Relaxed structures from a DFT study of interstitial O near the interface of amorphous SiO2 on amorphous InGaZnO4

They can include metastable forms and reference structures, such as a clean host or a free molecule. Learned potentials proposed many of the starting structures, and made any amorphous part.

A periodic cell (Ga40In40O301Si70Zn40, charge +1, net moment 1 μB), relaxed in HSE06:
491
Lattice="11 11 0 -11 11 0 0 0 26.3236" pbc="T T T"
Si -1.717 10.068 0.091
O 7.704 10.124 0.149
Si 9.359 10.116 0.1
O -6.308 10.298 0.081
O -3.409 9.946 0.158
O -1.297 11.541 0.431
O -4.344 12.869 0.427
O 6.71 12.897 0.383
Zn 0.423 5.789 0.518
O 1.549 7.468 0.516
O 9.927 11.587 0.539
O 4.649 14.76 0.543
O 1.595 18.412 0.522
O 1.9 2.362 0.594
Zn -2.23 13.131 0.62
Zn 8.755 13.177 0.568
O -6.456 14.659 0.632
Zn 0.393 16.771 0.567
O -9.01 10.321 0.703
Ga 6.253 11.158 0.703
O 2.195 13.468 0.718
O 2.137 10.413 0.814
Ga -4.762 11.122 0.75
In -5.596 5.773 0.921
O -1.473 6.01 0.925
O -1.508 17.113 0.917
In 5.436 5.824 1.01
O -4.338 7.416 1.101
O 6.578 7.638 1.073
O -0.991 20.056 1.139
O -1.016 9.031 1.156
In -10.173 11.785 1.551
Zn 2.782 3.658 1.794
In -2.367 7.56 1.832
In -2.437 18.654 1.81
Ga 0.955 8.701 1.909
Ga 1.017 19.615 1.924
Zn 2.977 14.86 1.981
O 1 4.696 2.113
O -1.99 3.205 2.166
In 1.907 11.984 2.196
O -2.008 14.23 2.2
O 1.005 15.69 2.176
O -4.867 10.657 2.504
O 6.039 10.79 2.462
O 4.258 5.452 2.647
Zn 4.638 9.368 2.72
O 4.301 16.407 2.676
O -3.811 16.716 2.674
O -8.25 8.509 2.832
O 2.76 8.452 2.844
Zn -6.39 9.386 2.758
Ga -0.362 3.629 2.851
Ga -0.35 14.565 2.865
O 0.021 7.445 3.069
O 0.763 10.216 3.13
O 0.012 18.443 3.072
O 0.672 21.219 3.05
O 0.399 1.983 3.183
O -5.085 13.649 3.23
O 5.957 13.841 3.191
O 3.519 10.927 3.345
O 0.407 12.959 3.267
O -7.407 10.992 3.376
Zn -3.198 13.531 3.517
O 3.096 13.522 3.452
Zn 7.819 13.541 3.503
O -2.791 8.484 3.624
O 8.187 8.637 3.592
O -7.803 14.075 3.628
Ga -6.162 15.047 3.719
Zn 3.685 6.97 3.765
Zn -3.451 10.257 3.837
Zn 7.429 10.366 3.829
Ga 5.532 15.517 3.806
O -4.154 16.186 3.805
Zn 3.646 18.012 3.762
O -3.974 5.58 3.922
Zn 0.876 5.864 3.851
Zn 0.792 16.844 3.881
In 5.024 12.199 4.023
Ga -8.768 10.029 4.081
In -5.817 11.972 4.135
Ga 2.261 9.83 4.158
O -2.432 11.859 4.247
O 8.553 11.895 4.248
O -5.858 8.183 4.319
O 5.166 8.199 4.285
O -0.615 4.511 4.495
O -0.646 15.478 4.514
In -0.366 0.675 4.672
In -0.35 11.609 4.657
In -1.042 19.162 4.714
Zn -4.128 7.381 4.827
In -1.005 8.122 4.754
O 2.388 17.147 4.933
O 2.434 6.121 4.965
Zn 6.843 7.614 4.953
Ga -8.386 13.221 5.146
Ga 2.566 13.194 5.197
O 6.161 10.875 5.26
O -9.285 11.626 5.338
In -2.575 4.94 5.399
O -4.66 10.754 5.363
O 1.741 11.547 5.407
O -6.185 15.616 5.481
O 4.755 15.587 5.471
In -2.549 15.881 5.492
O -2.522 17.883 5.533
O -8.5 9.079 5.634
O -3.657 14.146 5.584
O 7.297 14.172 5.588
O 2.67 9.01 5.717
O -0.524 9.833 5.704
O -0.531 20.864 5.661
O -2.389 6.947 5.816
O -6.711 12.827 5.881
O 4.262 12.875 5.917
Zn -5.884 9.247 6.029
Zn 5.017 9.347 5.999
O 0.215 7.024 6.117
O 0.136 18.039 6.117
O -0.886 1.898 6.311
O 1.915 3.538 6.333
Ga 3.189 4.975 6.323
O -0.866 12.854 6.325
O 1.885 14.567 6.263
Ga 3.148 15.999 6.297
Zn -0.087 3.679 6.372
In -3.021 12.216 6.379
In 7.94 12.279 6.379
Zn -0.09 14.639 6.365
Ga 1.921 7.52 6.53
Ga 1.87 18.559 6.461
Ga -5.302 14.538 6.749
Ga 5.645 14.541 6.76
O -4.707 7.943 7.022
O 6.254 7.999 6.99
In -8.983 10.49 7.222
O -1.523 4.793 7.29
In 2.031 10.488 7.274
O -1.474 15.836 7.322
O 2.969 17.422 7.418
O 3.035 6.384 7.468
Ga -0.957 6.628 7.519
O -6.749 10.137 7.54
O 8.185 10.551 7.491
Zn -0.922 9.81 7.606
O 4.253 10.164 7.599
O -2.782 10.561 7.603
O -4.835 12.839 7.58
O 6.137 12.857 7.616
O -4.325 15.931 7.645
Ga -0.856 17.622 7.626
Zn -0.947 20.831 7.553
O -4.383 4.909 7.685
Ga -6.466 11.961 7.663
Ga 4.518 11.984 7.681
Ga -3.433 8.872 7.944
Ga 7.532 8.902 7.939
O -6.945 14.873 7.904
O 3.999 14.923 7.916
O -8.238 12.253 8.15
O 1.608 8.618 8.179
O 2.755 12.281 8.183
O -1.784 19.109 8.161
O 1.572 19.624 8.163
O -1.749 8.122 8.269
Zn -0.629 1.658 8.352
Ga 2.403 3.014 8.413
Zn -5.227 6.632 8.439
Zn 5.74 6.641 8.417
O -10.675 10.983 8.406
Zn -0.619 12.64 8.363
O 0.345 10.974 8.457
O 8.496 13.235 8.452
O -2.482 13.258 8.46
Ga 2.417 14.035 8.484
Ga -3.021 4.032 8.623
O 0.567 3.25 8.745
Ga -3.025 15.038 8.659
O 0.399 6.152 8.783
O 0.579 14.252 8.754
O 0.426 17.144 8.876
In 2.314 6.976 9.414
Ga -4.152 12.482 9.385
Ga 6.823 12.495 9.416
In 2.34 18.003 9.394
O -6.616 7.645 9.501
O 4.379 7.649 9.511
O -4.133 9.107 9.649
O 6.877 9.129 9.646
O -5.941 11.714 9.639
Ga -0.198 4.679 9.667
In -6.223 9.623 9.729
O 5.046 11.72 9.687
Ga -0.19 15.642 9.72
In 4.771 9.626 9.768
Zn -6.176 15.064 9.839
O -2.032 4.907 9.929
O -4.37 14.307 9.922
O 6.638 14.312 9.942
Zn 4.848 15.101 9.851
O -2.021 15.913 9.947
Zn 0.934 9.652 10.009
Zn 0.935 20.652 9.973
O -7.888 14.014 10.225
O 3.141 14.026 10.271
O -4.686 6.133 10.449
O -4.673 17.146 10.428
O 3.522 5.554 10.568
O 3.515 16.571 10.577
O -8.124 10.133 10.724
O 2.87 10.135 10.764
O 10.322 10.371 10.831
O -3.324 11.734 10.839
In -2.637 9.709 10.935
O -0.681 10.368 10.863
O 7.675 11.733 10.85
In 8.367 9.716 10.954
In -7.851 12.127 10.995
In 3.162 12.131 11.03
O 1.406 8 11.098
O 1.411 19.009 11.099
Ga -3.043 5.839 11.233
Ga -3.045 16.851 11.241
O 0.551 4.976 11.329
Ga -6.2 6.737 11.338
Ga 4.805 6.731 11.322
O -1.218 2.516 11.443
O -1.214 13.52 11.449
O 0.56 15.957 11.369
Zn 2.381 4.28 11.514
Zn 2.403 15.297 11.549
O -2.001 7.273 11.688
O -1.997 18.284 11.685
In -3.245 13.647 11.83
In 7.757 13.653 11.838
Ga -0.4 0.907 11.854
Ga -0.399 11.906 11.873
O 1.296 1.595 11.987
O 1.298 12.598 12.009
O -6.239 8.493 12.066
O 4.772 8.493 12.061
O -5.265 13.5 12.345
In 0.147 6.91 12.355
O 5.735 13.503 12.363
In 0.161 17.907 12.36
Zn -0.414 3.842 12.625
O -3.383 4.632 12.584
O -3.388 15.63 12.575
In -8.29 8.917 12.738
In 2.713 8.913 12.747
Zn -0.422 14.838 12.655
O -3.411 9.486 12.842
O 7.597 9.488 12.856
O 4.592 5.713 13.071
O -7.372 12.134 13.053
O 3.627 12.141 13.089
O 4.586 16.715 13.088
O 2.485 4.169 13.445
O 2.215 6.857 13.385
O -1.056 11.043 13.43
O 9.943 11.038 13.407
O 2.211 17.859 13.394
Ga -5.233 9.196 13.541
Ga 5.771 9.195 13.541
Si -5.865 12.541 13.535
O 2.486 15.172 13.478
Zn -2.474 7.896 13.55
Si 5.139 12.543 13.556
Zn -2.464 18.894 13.559
O -0.743 5.5 13.653
O -0.579 8.384 13.705
O -5.059 11.134 13.669
O 5.945 11.133 13.67
O -0.754 16.506 13.663
O -0.57 19.385 13.702
O -9.614 10.14 13.753
O 1.383 10.129 13.764
Zn -3.079 11.192 13.801
Zn 7.923 11.2 13.816
Si 3.143 5.619 13.89
In -5.021 15.227 13.898
In 5.981 15.228 13.904
Si 3.14 16.627 13.914
In 1.935 2.063 13.992
O -2.756 13.092 14.015
In 1.929 13.068 14.017
O 8.253 13.099 14.02
Si -0.145 20.878 14.146
O -0.115 2.684 14.15
Si -0.148 9.873 14.159
O -0.125 13.68 14.171
O -4.331 7.766 14.417
O 6.671 7.759 14.41
O -6.904 9.215 14.522
O 4.097 9.215 14.519
O -5.866 13.546 14.77
O 5.151 13.544 14.793
Si -1.504 2.551 14.983
Si -1.521 13.541 14.991
Si -1.22 5.459 15.195
Si -1.234 16.447 15.204
O -2.328 6.644 15.415
O -2.33 17.644 15.425
O -1.876 4.028 15.544
O -4.621 5.307 15.532
O 3.444 5.626 15.477
O -1.907 15.02 15.539
O -4.625 16.306 15.528
O 3.432 16.648 15.501
Si -3.976 6.733 15.632
Si -3.979 17.732 15.63
O -0.63 10.019 15.716
O -0.631 21.025 15.702
O -8.852 13 15.957
O 2.118 13.001 15.984
O 0.059 5.711 16.128
Si -6.928 9.683 16.089
Si 4.068 9.689 16.084
O 0.041 16.663 16.148
O -1.255 1.545 16.216
O -1.274 12.538 16.228
O -5.608 10.591 16.29
O 5.389 10.596 16.28
O -8.241 10.503 16.515
O 2.755 10.507 16.512
O -3.098 10.769 16.483
O 7.902 10.786 16.457
Si -1.49 10.999 16.666
Si 9.513 11.008 16.65
Si 3.608 5.111 17.009
Si 3.595 16.117 17.027
O -4.327 7.394 17.058
O 6.669 7.401 17.051
O -6.756 8.448 17.099
O 4.239 8.455 17.095
Si -8.515 11.992 17.132
Si 2.476 11.987 17.149
O -6.597 14.731 17.079
O 4.386 14.734 17.076
Si 6.516 11.189 17.247
Si -4.485 11.181 17.263
O -4.686 12.777 17.421
O 6.313 12.783 17.413
O 2.107 4.963 17.62
Si 0.595 5.526 17.625
O 2.095 15.959 17.64
Si 0.574 16.498 17.648
Si -5.721 7.489 17.879
Si 5.275 7.493 17.871
Si 4.957 13.52 17.945
O 4.47 6.108 17.956
O -7.211 12.408 18.016
O 3.791 12.404 18.015
Si -6.039 13.517 17.954
O 4.468 17.105 17.972
O -1.067 10.748 18.193
O 9.927 10.757 18.178
O -9.735 11.934 18.187
O 1.274 11.914 18.224
O 0.573 7.003 18.29
O 0.541 17.987 18.286
O -0.399 4.553 18.46
O -0.41 15.535 18.507
O -4.536 10.522 18.739
O 6.473 10.521 18.719
Si -0.073 0.716 19.026
Si -0.073 11.699 19.055
O -0.919 2.073 19.256
O -5.254 8.064 19.328
O 5.741 8.068 19.32
O -0.92 13.056 19.287
O -5.662 14.076 19.434
O 5.335 14.08 19.423
O 2.602 8.112 19.612
O 2.579 19.083 19.605
Si -0.674 3.586 19.721
Si 1.159 7.388 19.728
Si 1.126 18.378 19.722
Si -0.674 14.563 19.771
Si -5.14 9.589 19.902
Si 5.873 9.592 19.887
O -6.67 9.934 20.323
O 4.355 9.952 20.339
O 3.099 3.99 20.444
O -10.703 11.051 20.439
O 3.094 15.042 20.401
O 0.172 8.4 20.507
O 0.284 11.032 20.471
O 0.144 19.415 20.475
O -1.933 4.116 20.618
O 1.352 6.037 20.579
O 1.291 17.034 20.591
O 0.617 3.539 20.677
O 0.632 14.512 20.707
Si -6.322 14.829 20.68
Si 4.666 14.844 20.656
O -1.914 15.076 20.704
O 5.241 5.338 20.882
Si -7.683 8.803 20.858
Si 3.335 8.824 20.872
O 5.261 16.337 20.874
Si 1.755 4.573 21.088
Si 1.751 15.579 21.087
O 6.745 9.762 21.228
Si 0.616 9.725 21.338
O -4.294 9.765 21.257
Si 0.607 20.735 21.3
O -6.975 7.633 21.743
O -8.831 9.57 21.698
O 2.186 9.583 21.718
O 4.046 7.653 21.755
O -6.077 13.989 22.038
O 4.878 13.988 22.013
Si -6.001 6.388 22.069
Si 4.997 6.389 22.08
Si -2.243 3.971 22.194
Si -2.209 14.959 22.289
O 6.462 6.941 22.441
O -4.547 6.966 22.42
O 7.458 14.066 22.458
O -3.516 14.071 22.583
O 1.891 4.694 22.688
O -0.172 9.811 22.725
Si 6.749 10.373 22.74
O 1.923 15.696 22.68
O -0.189 20.836 22.677
O -2.111 8.041 22.82
Si -4.255 10.36 22.777
O 6.055 11.829 22.817
O -0.931 3.389 22.926
O -4.93 11.825 22.869
O -2.12 19.062 22.911
O -2.48 5.411 22.952
Si -4.935 13.419 23.019
Si 6.056 13.424 22.951
O -0.894 14.387 23.031
O -2.452 16.423 23.006
O -2.672 10.602 23.079
O 8.32 10.63 23.078
Si -3.155 6.881 23.183
Si -3.157 17.878 23.235
O 4.334 5.551 23.334
O 4.37 16.539 23.328
Si -1.575 9.473 23.397
Si 9.432 9.517 23.395
O 6.085 9.382 23.805
Si 2.891 5.029 23.89
O -4.911 9.371 23.85
Si 2.924 16.016 23.883
Si -0.482 3.388 24.477
O -5.312 13.832 24.544
O 5.759 13.854 24.489
O 0.689 2.282 24.634
Si -0.477 14.424 24.598
O 2.324 6.295 24.746
O 2.364 17.287 24.727
O 2.918 3.648 24.773
O -3.408 6.899 24.794
O 2.957 14.646 24.764
O -3.46 17.901 24.836
O 0.696 13.346 24.86
O -8.139 9.016 25.042
O -1.331 9.414 24.983
O -1.231 20.58 24.969
O -0.146 4.862 25.105
O 2.831 9.046 25.072
O -8.074 11.851 25.063
O 2.938 11.884 25.091
O -0.151 15.914 25.171
Si 2.169 2.294 25.305
O -1.884 3.095 25.275
Si 2.221 13.338 25.42
O -1.91 14.167 25.361
In -2.304 5.235 25.569
In -4.801 8.414 25.613
In 6.091 8.446 25.561
In -2.374 16.231 25.644
Si 2.746 7.536 25.706
Si 2.775 18.517 25.691
Si -7.877 10.419 25.861
Si 3.14 10.451 25.869
Si 5.934 14.211 26.05
Si -5.16 14.169 26.119
O -6.67 7.235 26.16
O 4.294 7.224 26.161
O -4.12 4.532 26.266
O 4.758 10.303 26.306
O -4.247 15.534 26.289

A periodic cell (Ga40In40O301Si70Zn40), relaxed in HSE06:
491
Lattice="11 11 0 -11 11 0 0 0 26.3236" pbc="T T T"
Si -1.702 10.028 0.047
O 4.767 10.295 0.004
O -6.299 10.297 0.075
O -4.176 15.53 0.097
O -3.394 9.947 0.152
Si 9.352 10.05 0.151
O 7.695 10.081 0.188
O -1.225 11.499 0.292
O -4.296 12.863 0.411
O 6.713 12.883 0.388
Zn 0.428 5.805 0.523
O 1.557 7.472 0.546
Zn -2.167 13.075 0.51
O 4.646 14.753 0.55
Zn 0.501 16.72 0.465
O 1.603 18.421 0.528
O 1.933 2.396 0.62
O 9.918 11.53 0.582
Zn 8.766 13.128 0.574
O -6.414 14.659 0.647
O -9.003 10.351 0.697
Ga -4.753 11.129 0.727
Ga 6.253 11.143 0.715
O 2.163 13.462 0.687
O 2.149 10.42 0.809
In -5.584 5.777 0.929
O -1.471 6.013 0.943
O -1.368 17.03 0.865
O -4.312 7.408 1.095
O 6.747 7.482 1.095
O -1.009 9.025 1.146
In 5.491 5.806 1.192
O -0.985 19.973 1.16
In -10.154 11.809 1.559
Zn 2.791 3.74 1.832
In -2.351 7.562 1.867
Ga 0.911 8.715 1.92
Ga 0.923 19.607 1.933
Zn 2.995 14.86 1.952
In -2.312 18.408 1.959
O 0.959 4.716 2.131
O -1.864 14.132 2.078
O 1.081 15.714 2.141
O -2.009 3.196 2.152
In 1.905 11.987 2.175
O -4.899 10.715 2.484
O 5.994 10.8 2.474
O 3.998 5.437 2.594
Zn 4.545 9.414 2.724
O 4.298 16.433 2.668
Ga -0.393 3.64 2.849
O -8.325 8.521 2.836
Zn -6.42 9.431 2.754
Ga -0.275 14.581 2.807
O 2.662 8.495 2.864
O 0.635 21.239 3.047
O -0.058 7.463 3.082
O 0.704 10.261 3.114
O -0.101 18.442 3.11
O 0.388 2.006 3.188
O -5.056 13.773 3.221
O 5.952 13.861 3.183
O -3.148 16.406 3.239
O 0.494 13.007 3.317
O -7.431 11.005 3.383
O 3.466 10.955 3.371
O 3.134 13.547 3.433
Zn -3.172 13.682 3.378
O -4.569 16.701 3.36
Zn 7.805 13.538 3.495
O -2.83 8.547 3.617
O 8.137 8.606 3.57
O -7.738 14.046 3.625
Zn 3.576 7 3.75
Ga -6.136 15.176 3.707
Zn 3.617 18.037 3.739
Zn -3.475 10.338 3.813
Zn 7.395 10.339 3.819
Ga 5.514 15.53 3.801
O -3.998 5.605 3.904
Zn 0.814 5.882 3.855
Zn 0.789 16.874 3.855
In 5.003 12.222 4.018
Ga -8.803 10.037 4.072
In -5.857 12.088 4.067
Ga 2.182 9.88 4.185
O 8.53 11.881 4.223
O -2.468 11.965 4.192
O -5.891 8.22 4.287
O 5.053 8.248 4.265
O -0.667 4.526 4.492
O -0.578 15.484 4.464
Zn 6.742 7.418 4.634
In -0.398 11.657 4.626
In -0.394 0.681 4.661
Zn -4.167 7.416 4.794
In -1.064 8.157 4.775
In -1.153 19.177 4.792
O 2.366 17.179 4.925
O 2.359 6.148 4.986
Ga -8.413 13.243 5.128
Ga 2.522 13.212 5.152
O -4.704 10.842 5.309
O 6.16 10.916 5.261
O -9.315 11.645 5.329
In -2.517 15.965 5.3
In -2.617 4.966 5.4
O 1.699 11.567 5.407
O 4.734 15.615 5.465
O -6.224 15.688 5.481
O -8.543 9.094 5.633
O 7.27 14.188 5.584
O -3.686 14.272 5.582
O -2.663 17.956 5.631
O 2.556 9.029 5.73
O -0.6 9.889 5.683
O -0.556 20.882 5.678
O -2.456 6.976 5.807
O -6.743 12.849 5.865
O 4.22 12.896 5.902
Zn -5.899 9.318 5.979
Zn 5.07 9.332 5.995
O 0.146 7.062 6.145
O 0.085 18.048 6.126
O 1.86 14.579 6.245
O -0.931 1.912 6.295
O 1.867 3.553 6.305
Ga 3.142 4.99 6.328
In -3.069 12.298 6.319
O -0.905 12.89 6.298
Zn -0.125 14.674 6.333
Ga 3.115 16.015 6.28
Zn -0.129 3.693 6.354
In 7.891 12.267 6.352
Ga 1.862 7.531 6.544
Ga 1.823 18.574 6.456
Ga -5.302 14.616 6.723
Ga 5.618 14.56 6.75
O -4.758 7.989 6.997
O 6.165 8.014 7.04
In -9.015 10.515 7.207
O -1.561 4.822 7.292
In 1.997 10.503 7.274
O -1.542 15.857 7.255
O 2.916 17.428 7.412
O 2.962 6.391 7.483
O -6.767 10.176 7.507
O 8.148 10.554 7.491
Ga -1.001 6.657 7.551
Zn -0.984 9.878 7.584
O 4.223 10.181 7.56
O -2.848 10.621 7.561
Ga -6.489 12.008 7.619
Ga 4.485 12 7.643
O -4.861 12.898 7.55
O 6.104 12.877 7.603
Ga -0.92 17.621 7.628
Zn -0.984 20.854 7.573
O -4.411 4.931 7.68
O -4.421 15.966 7.728
Ga -3.479 8.923 7.904
Ga 7.497 8.884 7.907
O -7.001 14.892 7.886
O 3.972 14.94 7.905
O -8.262 12.267 8.142
O 1.579 8.642 8.219
O 2.733 12.289 8.19
O -1.808 19.128 8.185
O 1.557 19.648 8.169
Zn -0.662 1.676 8.329
O -1.796 8.174 8.254
Zn -0.649 12.676 8.326
Ga 2.374 3.025 8.414
Zn -5.243 6.664 8.42
Zn 5.699 6.668 8.425
O -10.7 11.007 8.404
O 0.304 11.007 8.438
O 8.463 13.247 8.443
O -2.506 13.292 8.433
Ga 2.392 14.047 8.468
Ga -3.046 4.045 8.61
Ga -3.037 15.079 8.604
O 0.54 3.268 8.737
O 0.557 14.274 8.738
O 0.344 6.185 8.819
O 0.385 17.161 8.871
Ga -4.163 12.509 9.343
In 2.288 6.982 9.431
Ga 6.795 12.507 9.401
In 2.314 18.011 9.385
O -6.637 7.66 9.49
O 4.34 7.66 9.538
O -4.167 9.128 9.618
O 6.852 9.146 9.63
O -5.953 11.739 9.606
Ga -0.221 4.684 9.676
In -6.256 9.649 9.66
In 4.747 9.637 9.71
O 5.026 11.729 9.671
Ga -0.206 15.654 9.718
Zn -6.18 15.087 9.796
Zn 4.821 15.114 9.829
O -2.056 4.895 9.935
O -4.378 14.32 9.92
O 6.61 14.326 9.934
O -2.038 15.926 9.922
Zn 0.917 9.647 9.991
Zn 0.925 20.662 9.962
O -7.898 14.021 10.22
O 3.12 14.037 10.261
O -4.694 6.157 10.44
O -4.685 17.175 10.454
O 3.511 5.557 10.573
O 3.499 16.585 10.57
O -8.129 10.143 10.71
O 2.858 10.139 10.748
O -0.695 10.365 10.85
O 10.309 10.37 10.83
O -3.333 11.75 10.8
O 7.66 11.753 10.836
In -2.661 9.732 10.887
In 8.344 9.734 10.915
In -7.844 12.135 10.984
In 3.155 12.134 11.007
O 1.394 8.005 11.12
O 1.404 19.016 11.1
Ga -3.059 5.843 11.23
Ga -3.055 16.855 11.232
O 0.545 4.969 11.333
Ga 4.788 6.74 11.334
Ga -6.213 6.752 11.321
O -1.22 2.516 11.45
O -1.219 13.522 11.442
O 0.548 15.96 11.367
Zn 2.382 4.28 11.517
Zn 2.393 15.304 11.544
O -1.998 7.259 11.686
O -1.992 18.275 11.685
In -3.257 13.665 11.787
In 7.751 13.668 11.818
Ga -0.402 0.903 11.85
Ga -0.404 11.906 11.854
O 1.296 1.588 11.989
O 1.293 12.593 12
O -6.255 8.489 12.077
O 4.752 8.489 12.087
In 0.141 6.901 12.364
O -5.261 13.499 12.351
O 5.739 13.503 12.367
In 0.149 17.91 12.355
Zn -0.408 3.833 12.635
O -3.395 4.637 12.582
O -3.382 15.631 12.571
In -8.294 8.916 12.73
In 2.706 8.913 12.742
Zn -0.437 14.838 12.653
O -3.424 9.495 12.798
O 7.582 9.496 12.824
O -7.37 12.133 13.05
O 4.584 5.707 13.082
O 3.625 12.144 13.074
O 4.58 16.715 13.079
O 2.208 6.851 13.4
O -1.057 11.043 13.416
O 9.945 11.038 13.409
O 2.204 17.86 13.396
O 2.475 4.163 13.451
Zn -2.479 7.915 13.523
Ga -5.236 9.2 13.532
Ga 5.765 9.198 13.542
Si -5.865 12.542 13.539
O 2.48 15.173 13.474
Zn -2.472 18.91 13.536
Si 5.135 12.545 13.555
O -0.739 5.489 13.666
O -0.587 8.385 13.704
O -5.058 11.134 13.675
O 5.94 11.136 13.689
Zn -3.078 11.206 13.746
O -0.758 16.505 13.662
O -0.578 19.385 13.706
O -9.614 10.134 13.757
O 1.381 10.128 13.766
Zn 7.921 11.207 13.768
Si 3.136 5.612 13.901
In -5.016 15.226 13.892
In 5.972 15.233 13.9
Si 3.136 16.627 13.909
In 1.935 2.056 13.992
O -2.756 13.097 14.007
In 1.926 13.064 14.005
O 8.251 13.097 14.015
Si -0.147 20.877 14.149
O -0.116 2.675 14.162
Si -0.153 9.875 14.151
O -0.126 13.678 14.168
O -4.303 7.79 14.422
O 6.693 7.779 14.419
O -6.897 9.215 14.529
O 4.101 9.215 14.534
O -5.87 13.548 14.773
O 5.135 13.551 14.79
Si -1.51 2.542 14.985
Si -1.523 13.538 14.987
Si -1.22 5.447 15.206
Si -1.23 16.447 15.204
O -2.317 6.638 15.432
O -2.322 17.641 15.444
O -1.885 4.018 15.549
O -4.627 5.327 15.52
O 3.437 5.616 15.489
O -1.898 15.018 15.544
O -4.625 16.317 15.517
O 3.441 16.646 15.496
Si -3.961 6.744 15.631
Si -3.969 17.737 15.632
O -0.637 10.02 15.707
O -0.627 21.025 15.706
O -8.851 12.993 15.96
O 2.117 12.993 15.976
O 0.06 5.679 16.146
Si -6.919 9.686 16.093
Si 4.074 9.681 16.098
O 0.06 16.667 16.132
O -1.267 1.539 16.223
O -1.279 12.534 16.225
O -5.606 10.602 16.298
O 5.398 10.579 16.314
O -8.236 10.498 16.52
O 2.76 10.502 16.518
O -3.097 10.76 16.511
O 7.909 10.765 16.5
Si -1.49 10.995 16.666
Si 9.517 11.001 16.662
Si 3.614 5.105 17.02
Si 3.612 16.124 17.023
O -4.313 7.402 17.06
O 6.668 7.4 17.056
O 4.232 8.444 17.107
O -6.743 8.456 17.109
Si -8.506 11.988 17.135
Si 2.482 11.985 17.144
O -6.582 14.731 17.092
O 4.402 14.739 17.082
Si -4.483 11.184 17.275
Si 6.524 11.179 17.276
O -4.675 12.782 17.435
O 6.321 12.777 17.416
O 2.116 4.944 17.637
Si 0.603 5.503 17.64
O 2.113 15.977 17.641
Si 0.586 16.5 17.633
Si -5.705 7.496 17.883
Si 5.277 7.491 17.88
Si 4.966 13.517 17.943
O 4.473 6.104 17.967
O -7.201 12.404 18.017
O 3.796 12.407 18.007
Si -6.03 13.515 17.968
O 4.486 17.11 17.97
O -1.047 10.731 18.186
O 9.95 10.749 18.186
O -9.715 11.928 18.202
O 1.289 11.908 18.229
O 0.584 6.986 18.294
O 0.522 17.981 18.29
O -0.384 4.538 18.491
O -0.39 15.511 18.469
O -4.55 10.531 18.754
O 6.48 10.534 18.761
Si -0.051 0.699 19.04
Si -0.059 11.682 19.051
O -0.889 2.058 19.284
O -5.243 8.068 19.336
O 5.745 8.072 19.327
O -0.909 13.038 19.273
O 5.342 14.064 19.426
O -5.667 14.062 19.455
O 2.609 8.106 19.616
O 2.56 19.085 19.597
Si 1.168 7.377 19.73
Si -0.655 14.548 19.737
Si 1.113 18.369 19.725
Si -0.658 3.571 19.753
Si -5.149 9.594 19.915
Si 5.874 9.59 19.915
O -6.685 9.921 20.328
O 4.35 9.951 20.348
O 3.111 15.032 20.424
O 3.1 3.973 20.485
O 0.175 8.389 20.5
O -10.684 11.026 20.45
O 0.29 11.019 20.472
O 0.134 19.395 20.5
O -1.934 4.078 20.637
O 1.367 6.034 20.589
O -1.903 15.07 20.648
O 1.297 17.021 20.581
O 0.621 3.546 20.727
O 0.651 14.501 20.674
Si -6.317 14.819 20.705
Si 4.682 14.818 20.669
O 5.244 5.331 20.886
Si -7.693 8.784 20.857
Si 3.339 8.816 20.88
O 5.286 16.308 20.885
Si 1.766 4.579 21.127
Si 1.756 15.57 21.086
Si 0.616 9.71 21.339
O 6.724 9.737 21.273
O -4.314 9.792 21.273
Si 0.605 20.714 21.325
O -6.984 7.601 21.721
O -8.833 9.537 21.72
O 2.185 9.566 21.726
O 4.062 7.65 21.757
O 4.898 13.949 22.016
Si -6.005 6.367 22.067
Si 5.019 6.39 22.083
O -6.06 13.985 22.065
Si -2.245 3.93 22.213
Si -2.187 14.951 22.235
O 6.49 6.938 22.419
O -4.561 6.962 22.428
O 7.473 13.999 22.478
O -3.493 14.064 22.533
O 1.913 4.737 22.724
O -0.179 9.781 22.721
O 1.909 15.699 22.68
O -0.184 20.835 22.705
O -2.119 8 22.776
Si 6.751 10.333 22.794
Si -4.256 10.365 22.801
O -2.512 5.372 22.948
O -4.904 11.841 22.935
O 6.039 11.784 22.876
O -2.413 16.418 22.929
O -2.101 19.055 22.911
O -0.926 3.376 22.953
Si -4.898 13.441 23.041
Si 6.06 13.383 22.974
O -0.867 14.363 22.954
O -2.666 10.568 23.09
O 8.325 10.617 23.097
Si -3.163 6.85 23.177
Si -3.127 17.854 23.209
O 4.37 5.561 23.344
O 4.359 16.521 23.321
Si -1.582 9.418 23.38
Si 9.437 9.504 23.422
Si 2.936 5.036 23.922
O 6.134 9.33 23.876
O -4.92 9.366 23.859
Si 2.913 16.009 23.886
Si -0.468 3.396 24.502
O 5.758 13.846 24.5
Si -0.45 14.399 24.52
O -5.221 13.916 24.559
O 0.714 2.305 24.666
O 2.378 17.283 24.747
O 2.965 3.639 24.772
O 2.401 6.275 24.826
O -3.403 6.883 24.787
O 0.709 13.303 24.79
O 2.954 14.633 24.754
O -3.425 17.832 24.808
O -8.133 9.023 25.046
O -1.356 9.299 24.965
O -1.246 20.547 25
O -0.148 4.883 25.107
O 2.862 9.022 25.097
O -8.052 11.867 25.07
O 2.96 11.868 25.079
O -0.091 15.873 25.095
Si 2.2 2.311 25.333
O -1.861 3.093 25.31
O -1.895 14.155 25.27
Si 2.218 13.312 25.393
In -2.304 5.23 25.599
In -4.786 8.407 25.619
In 6.192 8.369 25.638
In -2.347 16.194 25.655
Si 2.785 18.528 25.704
Si 2.801 7.531 25.782
Si -7.871 10.431 25.863
Si 3.162 10.44 25.872
Si 5.933 14.199 26.064
O -6.658 7.242 26.167
Si -5.106 14.197 26.155
O -4.125 4.524 26.272
O 4.342 7.252 26.288
